Relaxed structures from a DFT study of interstitial H near the interface of Al2O3 on As-terminated In0.5Ga0.5As(001)

They can include metastable forms and reference structures, such as a clean host or a free molecule. Learned potentials proposed many of the starting structures, and made any amorphous part.

A periodic cell (Al58As56Ga24H4In24O81), relaxed in r2SCAN:
247
Lattice="11.849 0 0 0 11.7451 0 -0.5169 -0.4714 31.2563" pbc="T T T"
As 0.882 0.72 0.236
As 4.196 4.745 0.197
As 8.178 7.755 0.237
As 7.969 1.79 0.268
As 10.671 4.823 0.386
H 5.234 5.837 0.402
As 0.694 6.478 0.478
As 3.492 9.385 0.682
As 9.705 9.667 0.661
In 5.848 8.699 1.536
In 11.819 2.767 1.593
In 5.784 3.073 1.631
Ga 2.664 11.52 1.608
Ga 8.664 11.657 1.815
Ga 2.675 5.691 1.879
Ga 9.061 5.951 1.854
In 11.785 8.581 1.899
As 4.188 1.347 2.959
As 7.467 4.431 3.125
As 10.145 1.374 3.165
As 4.214 7.198 3.17
As 7.285 10.155 3.222
As 1.456 4.123 3.3
As 1.444 10.152 3.314
As 10.185 7.293 3.517
In 5.69 -0.062 4.62
Ga 8.737 2.826 4.602
Ga 2.907 2.728 4.654
In 5.758 5.73 4.679
Ga 2.862 8.656 4.677
In 11.649 11.62 4.713
In 11.757 5.646 4.786
Ga 8.689 8.747 4.775
As 1.489 1.307 6.134
As 7.351 1.364 6.084
As 4.176 10.168 6.143
As 4.213 4.21 6.153
As 10.065 4.232 6.174
As 1.498 7.195 6.162
As 7.326 7.226 6.168
As 10.074 10.177 6.214
Ga 8.701 -0.086 7.605
In -0.127 2.777 7.603
Ga 2.833 5.705 7.594
Ga 8.707 5.752 7.611
In 5.757 8.707 7.646
In 11.704 8.655 7.623
Ga 2.808 11.593 7.633
In 5.795 2.777 7.65
As 4.179 1.31 9.11
As 10.093 1.335 9.065
As 1.446 4.276 9.069
As 7.358 4.295 9.101
As 4.163 7.181 9.064
As 10.073 7.205 9.089
As 1.443 10.132 9.099
As 7.365 10.188 9.092
In -0.17 -0.135 10.548
Ga 2.805 2.808 10.533
Ga 8.751 2.821 10.518
In 11.651 5.701 10.545
Ga 2.795 8.619 10.538
In 5.782 -0.132 10.613
In 5.727 5.739 10.579
Ga 8.719 8.711 10.558
As 1.405 1.386 11.989
As 7.393 1.412 12.019
As 10.095 4.21 12.048
As 1.386 7.172 11.998
As 7.327 7.231 12.008
As 4.199 10.05 11.99
As 10.099 10.167 12.044
As 4.144 4.246 12.059
Ga 2.807 -0.158 13.298
Ga 8.674 5.712 13.403
Ga 8.779 -0.016 13.479
Ga 2.687 5.676 13.48
In -0.169 8.652 13.505
In -0.152 2.789 13.602
In 5.812 2.843 13.555
In 5.768 8.642 13.598
As 4.15 1.248 14.781
As 1.438 10.254 14.813
As 4.015 7.123 14.93
As 9.984 7.144 14.87
As 7.43 10.277 14.887
As 10.134 1.345 15.146
As 1.399 4.253 15.135
As 7.327 4.426 15.054
Ga 8.796 8.785 16.312
Ga 2.856 8.864 16.274
In 5.638 -0.197 16.362
Ga 2.792 2.526 16.4
Ga 8.7 2.934 16.464
In 11.536 5.787 16.481
In -0.086 -0.233 16.61
In 5.516 5.721 16.573
As 0.763 7.977 17.503
As 6.591 7.975 17.497
H 8.42 0.337 17.754
As 2.123 0.583 17.772
As 7.311 1.375 17.765
As 4.559 3.519 17.75
As 10.649 9.467 17.929
As 4.682 9.609 17.862
As 9.978 4.517 18.231
H 1.091 7.688 18.955
Al 2.992 3.925 19.436
O 1.396 4.653 19.742
O 9.61 -0.241 19.764
Al -0.179 3.744 19.832
O 6.872 5.89 19.802
O -0.027 1.96 19.941
Al 6.914 7.844 19.889
Al 8.627 5.716 19.962
Al 1.547 1.051 20.059
Al 7.423 1.756 20.194
O 6.942 9.614 20.178
O 4.492 0.34 20.342
O 8.765 7.492 20.386
Al 10.381 1.073 20.51
O 9.096 2.346 20.509
Al 8.321 10.678 20.517
O 2.712 2.468 20.63
O 3.804 5.146 20.554
Al 5.613 10.809 20.597
O 6.048 2.791 20.72
Al 4.454 1.949 20.799
Al 5.46 5.737 20.843
O 7.105 0.169 20.939
Al 2.134 5.817 21.044
O 5.45 7.507 21.058
O 1.103 -0.116 21.269
O 2.644 7.502 21.414
O 11.116 3.866 21.556
O 8.716 4.985 21.603
O 0.398 6.397 21.565
Al 9.83 8.256 21.65
O -0.322 8.896 21.856
O 9.115 9.881 21.889
Al 9.3 3.343 21.995
Al 4.158 8.3 22.008
O 4.751 10.019 22.01
O 10.458 0.8 22.3
O 6.196 5.138 22.385
Al 1.084 7.857 22.373
Al 0.637 10.411 22.369
O 4.368 2.657 22.516
Al 6.131 3.341 22.472
O 1.932 4.69 22.494
O 7.763 2.582 22.639
Al 0.146 5 22.572
Al 2.673 3.151 22.845
Al 7.858 5.93 22.904
O 9.274 7.175 22.974
O 1.91 9.399 23.031
Al 9.708 10.872 23.221
Al 11.324 1.869 23.42
O 1.202 2.321 23.458
Al 4.814 10.988 23.554
O 10.058 3.081 23.666
O 4.108 7.682 23.71
O 5.9 0.764 23.773
O 11.399 10.805 23.812
O 8.463 0.056 24.012
Al 7.479 1.525 24.028
O 3.546 0.522 24.116
O 1.265 7.274 24.063
O 7.067 7.138 24.155
O 6.09 3.149 24.326
O 11.441 5.204 24.251
O 8.244 4.902 24.373
O 6.166 10.049 24.376
Al 4.654 1.925 24.509
Al 8.771 7.751 24.588
Al 2.584 8.542 24.55
O 9.041 9.472 24.562
O 3.234 3.28 24.667
Al 9.918 4.442 24.84
Al 5.402 7.155 24.775
O 3.757 9.954 24.772
Al 7.727 10.518 25.027
O -0.298 1.478 25.201
Al 6.702 4.544 25.198
Al 1.485 2.393 25.306
O 5.177 5.459 25.346
Al 0.868 6.009 25.257
Al -0.226 -0.313 25.446
Al 2.972 -0.325 25.615
O 8.009 1.754 25.783
Al 3.639 4.589 25.856
O 2.525 5.887 25.883
O 9.535 6.933 25.902
Al 5.303 9.853 25.932
O 1.305 10.761 25.927
O 2.464 1.285 26.291
O 0.969 3.736 26.252
O 5.344 8.114 26.274
O 2.233 8.451 26.328
Al 9.756 1.757 26.42
O 5.015 1.936 26.351
O 9.901 3.619 26.369
O 10.166 -0.066 26.457
O 7.048 10.392 26.656
O 6.91 4.005 26.836
O 0.31 6.644 26.805
O 4.312 11.032 26.817
Al 6.665 2.241 26.87
Al 10.642 7.498 27.119
O 11.123 9.207 27.138
Al 1.104 9.549 27.342
Al 2.143 6.93 27.435
O 3.426 3.786 27.478
Al 3.529 1.961 27.607
Al 10.466 10.695 27.936
Al 1.198 3.709 28
Al 5.19 7.6 27.986
O 3.848 6.499 28.133
Al 9.799 3.916 28.16
O 9.684 2.104 28.251
O 6.683 6.704 28.32
O 0.27 11.109 28.344
Al 6.789 4.932 28.366
O 8.419 8.673 28.439
Al 7.581 10.179 28.353
O 7.098 1.657 28.453
O 1.819 2.082 28.618
O 1.585 8.299 28.65
Al 4.42 10.898 28.559
O -0.42 4.222 28.666
O 8.522 5.013 28.719
O 1.731 5.372 28.674
O 4.445 9.029 28.734
O 10.375 6.845 28.761
O 8.992 11.248 28.791
O 4.401 1.037 28.902
Al 3.763 4.89 28.949
Al 8.467 6.998 29.033
O 2.672 10.836 29.042
O 5.415 4.33 29.135
O 6.155 10.931 29.152
Al 1.385 0.417 29.302
Al 8.627 1.18 29.314
Al -0.009 5.852 29.307
Al 5.991 0.919 29.643
Al 2.836 9.101 29.616
H 9.571 9.49 30.494

A periodic cell (Al116As112Ga48H9In48O162, charge +1), relaxed in HSE06:
495
Lattice="11.849 11.7451 0 -11.849 11.7451 0 -0.5169 -0.4714 31.2563" pbc="T T T"
As 4.153 4.723 0.186
As 0.902 12.449 0.234
As -10.957 12.49 0.22
As 7.989 13.527 0.25
As -3.918 13.822 0.222
As 4.154 16.497 0.229
As -3.705 7.767 0.252
As -3.703 19.463 0.279
As -1.185 4.847 0.392
H 5.257 5.755 0.363
As -1.188 16.578 0.387
H 5.173 17.618 0.429
As 0.67 6.518 0.495
As 0.682 18.234 0.487
As -8.397 9.36 0.626
As -2.223 9.72 0.637
As 3.449 9.342 0.7
As 9.67 9.629 0.665
In -6.063 8.748 1.546
In 5.82 8.7 1.538
In -0.035 2.774 1.588
Ga -9.212 11.479 1.607
Ga 2.665 11.509 1.613
In -0.05 14.496 1.553
Ga -3.319 11.765 1.746
In -6.121 14.693 1.667
In 5.777 14.782 1.675
Ga 8.665 11.643 1.823
Ga 2.642 5.733 1.895
Ga -2.804 5.963 1.866
In -0.128 8.64 1.883
Ga 2.62 17.476 1.93
Ga -2.83 17.655 1.877
In -0.106 20.316 1.915
As -7.737 13.067 2.998
As 4.177 13.085 2.977
As -4.402 4.429 3.13
As -1.76 13.145 3.112
As -4.464 16.147 3.115
As 4.208 7.201 3.178
As 7.264 10.149 3.217
As -4.595 10.184 3.197
As 10.142 13.123 3.158
As 4.201 18.953 3.181
As 1.438 4.132 3.294
As 1.412 10.159 3.31
As 1.422 15.846 3.288
As 1.411 21.875 3.316
As -1.682 7.321 3.513
As -1.692 19.012 3.522
In -6.194 11.674 4.632
In 5.683 11.676 4.631
Ga -3.155 14.576 4.599
Ga 8.727 14.564 4.618
In 5.73 5.724 4.694
Ga 2.822 8.651 4.683
In -0.255 11.632 4.672
In 11.63 11.613 4.712
Ga -8.985 14.477 4.689
Ga 2.88 14.473 4.674
In 5.736 17.476 4.687
Ga 2.824 20.389 4.702
In -0.114 5.66 4.77
Ga 8.664 8.736 4.784
Ga -3.191 8.767 4.774
In -0.114 17.375 4.784
As 4.151 10.171 6.136
As -10.4 13.042 6.148
As 1.442 13.04 6.119
As -4.53 13.101 6.083
As 7.334 13.102 6.091
As -1.795 4.249 6.17
As 4.187 4.217 6.167
As -4.549 7.231 6.165
As 1.465 7.191 6.171
As -7.704 10.167 6.152
As -1.799 10.198 6.208
As 10.055 10.178 6.213
As -1.812 15.976 6.171
As 4.196 15.962 6.159
As 1.461 18.921 6.174
As -4.553 18.962 6.174
In -0.154 2.783 7.606
Ga 2.805 5.708 7.618
Ga -3.16 5.76 7.622
In -6.118 8.707 7.647
In -0.173 8.667 7.614
In 5.731 8.709 7.641
Ga 2.777 11.593 7.638
Ga -3.175 11.664 7.621
Ga 8.685 11.654 7.625
In -0.155 14.521 7.597
Ga 2.808 17.448 7.618
Ga -3.163 17.495 7.628
In -0.171 20.399 7.624
Ga -9.066 11.593 7.658
In -6.076 14.522 7.653
In 5.778 14.523 7.652
As -4.513 4.292 9.105
As 1.417 4.27 9.08
As -1.79 7.22 9.093
As 4.147 7.192 9.072
As -10.436 10.122 9.11
As 1.415 10.127 9.104
As -4.512 10.181 9.096
As 7.337 10.177 9.096
As -7.687 13.063 9.119
As -1.773 13.089 9.073
As 4.158 13.061 9.108
As 10.078 13.088 9.075
As -4.517 16.032 9.109
As 1.415 16.008 9.075
As 4.146 18.934 9.074
As -1.793 18.956 9.099
Ga -3.118 2.822 10.538
In -0.216 5.71 10.548
Ga -3.118 14.567 10.539
In -0.216 17.449 10.55
In -0.189 -0.133 10.555
Ga 2.787 2.813 10.556
In 5.707 5.742 10.579
Ga 2.777 8.623 10.556
Ga -3.148 8.716 10.575
Ga 8.699 8.71 10.576
In -6.086 11.613 10.614
In -0.189 11.614 10.55
In 5.76 11.612 10.607
Ga 2.785 14.553 10.551
In 5.708 17.486 10.581
Ga 2.777 20.366 10.56
As -4.546 7.231 12.013
As 1.369 7.167 12.012
As -7.664 10.062 12.004
As 4.187 10.059 12.001
As -10.465 13.128 12
As -4.478 13.147 12.029
As 1.383 13.126 11.999
As 7.368 13.146 12.025
As 1.367 18.91 12.012
As -4.546 18.971 12.017
As -1.763 4.222 12.055
As 4.133 4.259 12.07
As -1.764 10.177 12.053
As 10.083 10.173 12.054
As -1.765 15.964 12.059
As 4.131 16.001 12.066
Ga -9.056 11.597 13.323
Ga 2.793 11.593 13.319
Ga -3.193 5.718 13.414
Ga -3.193 17.459 13.422
Ga 2.677 5.68 13.508
In -0.18 8.66 13.504
Ga -3.085 11.732 13.501
Ga 8.759 11.728 13.5
Ga 2.675 17.423 13.505
In -0.184 20.401 13.507
In -0.165 2.795 13.605
In -6.096 8.649 13.597
In 5.75 8.642 13.599
In -0.164 14.539 13.607
In -6.052 14.587 13.554
In 5.795 14.586 13.551
As -10.428 10.249 14.827
As 1.428 10.245 14.828
As -7.705 13.007 14.804
As 4.144 13.002 14.798
As -1.875 7.158 14.868
As -4.445 10.273 14.899
As 7.403 10.264 14.9
As -1.871 18.894 14.878
As 4.009 18.887 14.944
As 4.012 7.134 14.956
As -1.716 1.348 15.148
As 1.385 4.249 15.149
As -4.546 4.424 15.052
As 1.386 15.992 15.148
As -4.542 16.16 15.065
As -1.712 13.091 15.153
Ga -3.064 8.788 16.315
Ga 8.784 8.779 16.318
Ga -9.008 8.873 16.3
Ga 2.844 8.87 16.308
In 5.623 11.546 16.369
In -6.22 11.556 16.375
Ga -9.068 14.279 16.426
Ga 2.784 14.275 16.422
Ga -3.152 2.944 16.46
In -0.325 5.803 16.475
Ga -3.145 14.682 16.476
In -0.321 17.538 16.489
In 5.513 5.718 16.584
In -11.939 11.519 16.614
In -0.082 11.518 16.614
In 5.506 17.474 16.568
As -5.279 7.985 17.502
As 0.734 7.993 17.507
As 6.577 7.972 17.517
As 0.735 19.737 17.508
H 8.427 12.081 17.729
As 7.315 13.114 17.745
H -3.42 12.083 17.752
As -9.725 12.323 17.784
As 2.129 12.318 17.784
As -4.53 13.118 17.771
As -7.276 15.247 17.781
As 4.569 15.27 17.759
As -1.208 9.478 17.922
As -7.16 9.61 17.872
As 4.698 9.602 17.882
As -1.21 21.221 17.924
As -1.871 4.526 18.231
As -1.857 16.256 18.254
H 1.047 7.687 18.956
H 1.055 19.442 18.958
Al 2.998 15.694 19.437
Al 3.001 3.933 19.454
O 1.407 4.652 19.747
Al -0.176 3.749 19.831
O -4.983 5.91 19.809
O -2.258 11.505 19.759
O 9.601 11.516 19.758
O 1.399 16.403 19.765
O -4.963 17.63 19.833
Al 6.921 7.836 19.908
Al -4.947 7.853 19.893
Al -0.171 15.486 19.873
O -0.026 1.964 19.953
Al -3.229 5.729 19.96
O -0.015 13.701 19.959
Al -3.208 17.45 19.982
Al -10.313 12.784 20.069
Al 1.564 12.799 20.075
O -4.92 9.618 20.194
O 6.95 9.607 20.187
Al -4.4 13.49 20.197
Al 7.44 13.493 20.165
O -7.359 12.099 20.331
O 4.502 12.091 20.32
O -3.088 7.501 20.386
O -3.078 19.225 20.412
Al -1.475 1.082 20.503
O -2.75 2.359 20.493
Al -3.537 10.677 20.523
Al 8.322 10.679 20.511
Al -1.454 12.796 20.51
O -2.729 14.074 20.538
O 3.807 16.914 20.548
O 3.82 5.14 20.584
Al -6.249 10.815 20.597
Al 5.614 10.808 20.578
O -9.145 14.221 20.71
O 2.744 14.243 20.651
O -5.772 14.531 20.731
O 6.081 14.541 20.696
Al -6.391 5.749 20.849
Al -7.371 13.706 20.783
Al 4.49 13.703 20.76
Al 5.479 5.735 20.877
O -4.751 11.913 20.941
O 7.106 11.913 20.919
Al 2.13 17.579 21.049
Al 2.137 5.817 21.051
O -6.409 7.513 21.072
O 5.459 7.501 21.082
O -10.767 11.611 21.263
O 1.116 11.636 21.283
O 2.651 7.5 21.405
O 2.62 19.262 21.415
O -0.735 3.878 21.55
O -3.147 4.99 21.597
O 0.408 6.4 21.567
Al -2.024 8.258 21.649
O -0.69 15.584 21.611
O -3.087 16.699 21.613
O 0.389 18.112 21.617
Al -2.029 19.998 21.671
O -0.318 8.888 21.831
O -2.73 9.883 21.886
O 9.124 9.888 21.882
O -0.33 20.621 21.878
Al -2.551 3.357 21.978
Al -7.711 8.309 22.002
Al 4.155 8.313 22
O -7.14 10.031 22.001
O 4.759 10.027 22.003
Al -2.511 15.055 22.03
O -1.416 0.813 22.295
O -1.343 12.492 22.293
O -5.652 5.132 22.386
Al 1.092 7.865 22.353
Al 0.629 10.403 22.356
O -5.6 16.871 22.411
Al 1.067 19.579 22.4
Al 0.631 22.139 22.364
O 1.923 4.687 22.482
O -7.467 14.402 22.518
O 4.424 14.386 22.496
Al -5.686 15.072 22.472
Al 6.161 15.075 22.451
O 2.011 16.503 22.517
Al 0.148 5.006 22.573
O 7.78 14.311 22.631
Al 0.209 16.705 22.641
Al 2.639 3.115 22.724
O -4.063 14.307 22.662
Al 2.745 14.94 22.752
Al -4 5.931 22.9
Al -3.913 17.63 22.921
O -2.588 7.166 22.967
O -9.955 9.386 23.041
O 1.926 9.406 23.002
O -2.59 18.923 22.999
Al -2.125 10.869 23.218
Al 9.716 10.88 23.209
Al -0.401 13.589 23.341
O 1.275 14.18 23.328
Al -0.555 1.901 23.387
O 1.171 2.317 23.411
Al -7.08 10.988 23.552
Al 4.829 10.974 23.557
O -1.797 3.127 23.651
O -7.756 7.708 23.713
O 4.11 7.707 23.703
O -5.985 12.507 23.735
O -1.736 14.718 23.685
O -0.454 10.72 23.816
O 5.928 12.477 23.794
O -0.448 22.562 23.801
O -3.407 11.765 24.003
O 8.477 11.785 24.029
Al -4.399 13.223 24.011
Al 7.498 13.26 24.021
O 1.257 7.314 24.054
O -8.338 12.266 24.096
O 3.569 12.256 24.116
O 1.251 19.004 24.094
O -4.791 7.137 24.169
O -0.404 5.23 24.254
O -5.755 14.907 24.32
O 6.116 14.872 24.315
O -0.383 16.88 24.333
O -4.763 18.759 24.258
O -3.618 4.915 24.383
O -5.752 10.03 24.352
O 6.174 10 24.375
Al -7.242 13.696 24.412
O -3.52 16.586 24.38
Al -9.274 8.554 24.541
Al 2.583 8.566 24.534
O -2.819 9.442 24.538
Al 4.679 13.654 24.498
O 3.167 3.289 24.609
Al -3.073 7.725 24.588
O 9.043 9.448 24.552
Al -3.057 19.469 24.633
O 3.283 15.02 24.653
Al -1.934 4.476 24.84
Al -6.463 7.17 24.775
Al 5.385 7.166 24.774
O -8.118 9.976 24.824
O 3.777 9.952 24.779
Al -4.17 10.445 24.941
Al -1.884 16.013 24.892
Al 7.732 10.487 25.008
O 0.036 13.122 25.011
Al -5.17 16.395 25.084
O -0.353 1.51 25.161
Al 1.49 2.437 25.239
Al -5.174 4.544 25.166
Al 1.586 14.107 25.226
O 5.096 5.47 25.259
Al 0.828 6.092 25.257
O 5.161 17.209 25.33
Al 0.863 17.77 25.321
Al -0.14 11.445 25.392
Al -12.046 11.473 25.415
Al 3.01 11.417 25.628
Al -8.866 11.453 25.636
Al 3.591 4.598 25.789
O -3.99 13.413 25.801
O 8.061 13.507 25.767
O 2.47 5.886 25.892
O -2.283 6.917 25.892
Al 5.323 9.828 25.939
O 1.353 10.732 25.926
O -10.544 10.771 25.92
Al 3.63 16.326 25.86
Al -6.573 9.859 25.96
O 2.524 17.636 25.956
O -2.284 18.729 25.968
O -6.959 13.732 26.244
O 0.946 3.711 26.254
O -6.573 8.102 26.287
O 5.355 8.09 26.301
O 2.248 8.435 26.315
O -9.46 13.044 26.258
O 2.543 13.028 26.296
O 5.066 13.637 26.334
O 1.058 15.413 26.256
O 2.202 20.205 26.293
Al -2.032 1.768 26.386
O -1.95 3.64 26.366
O -1.572 11.796 26.428
O -1.989 15.184 26.441
O 10.265 11.699 26.507
O -4.792 10.251 26.574
O 7.083 10.364 26.646
Al -2.371 13.41 26.598
Al -5.337 14.098 26.732
O -5.041 15.856 26.735
O 0.29 6.69 26.831
O 4.34 10.996 26.831
Al 6.707 13.948 26.836
O 6.845 15.738 26.824
O -7.482 11.123 26.852
O 0.335 18.402 26.906
O -0.729 9.244 27.148
Al -1.253 7.539 27.158
Al -1.211 19.247 27.215
Al 1.111 9.533 27.32
O -0.701 20.95 27.272
Al 1.123 21.318 27.333
O 3.45 3.836 27.438
Al 2.134 6.938 27.424
Al 2.162 18.767 27.439
Al -8.393 13.763 27.517
O 3.607 15.55 27.504
Al 3.592 13.706 27.591
Al -1.306 10.785 27.909
Al 1.143 3.702 27.984
Al -6.664 7.642 28.018
Al 5.181 7.579 28.013
Al 10.593 10.757 27.991
Al 1.114 15.342 27.998
Al -2.044 3.901 28.149
O -2.137 2.095 28.233
O 3.846 6.468 28.164
Al -4.203 10.04 28.231
O 3.812 18.295 28.246
Al -5.02 4.959 28.281
O -5.217 6.676 28.329
O -3.398 8.529 28.344
Al 7.63 10.132 28.336
O 0.351 11.111 28.336
Al -2.171 15.452 28.292
Al -5.083 16.604 28.331
O 6.598 6.6 28.415
O -11.42 11.106 28.377
O 7.136 13.399 28.437
O -2.508 13.686 28.363
O -4.989 13.772 28.395
O 8.337 8.576 28.473
O 1.821 2.128 28.604
O 1.612 8.312 28.639
Al 4.457 10.875 28.566
Al -7.131 11.226 28.617
O 1.877 13.814 28.626
O 1.775 20.197 28.635
O -0.434 4.223 28.682
O -3.331 4.996 28.706
O 1.722 5.343 28.683
O -2.85 11.142 28.664
O -0.499 15.824 28.659
O -3.384 16.668 28.744
O 1.695 16.958 28.731
O -1.467 6.821 28.79
O 4.46 9.009 28.764
O -7.166 9.175 28.759
O 9.05 11.207 28.792
O -1.516 18.507 28.811
O 4.461 12.78 28.891
O -7.428 13.087 28.881
Al 3.637 4.877 28.951
O -5.343 11.182 28.992
Al 3.558 16.666 28.976
Al -3.352 6.947 29.089
O 2.742 10.847 29.11
O 6.203 10.899 29.132
Al -3.425 18.664 29.086
O -8.904 11.044 29.164
Al -3.887 12.567 29.179
O -6.432 15.85 29.177
O 5.472 16.098 29.227
Al -0.014 5.846 29.326
Al 1.448 12.15 29.319
Al -10.333 12.202 29.339
Al 8.666 12.897 29.29
Al -0.099 17.448 29.337
Al 2.848 9.104 29.632
Al -8.803 9.286 29.573
Al 6.045 12.615 29.619
Al -6.207 14.103 29.672
H 5.621 15.925 30.165
H -2.333 9.476 30.462
H -2.323 21.175 30.492
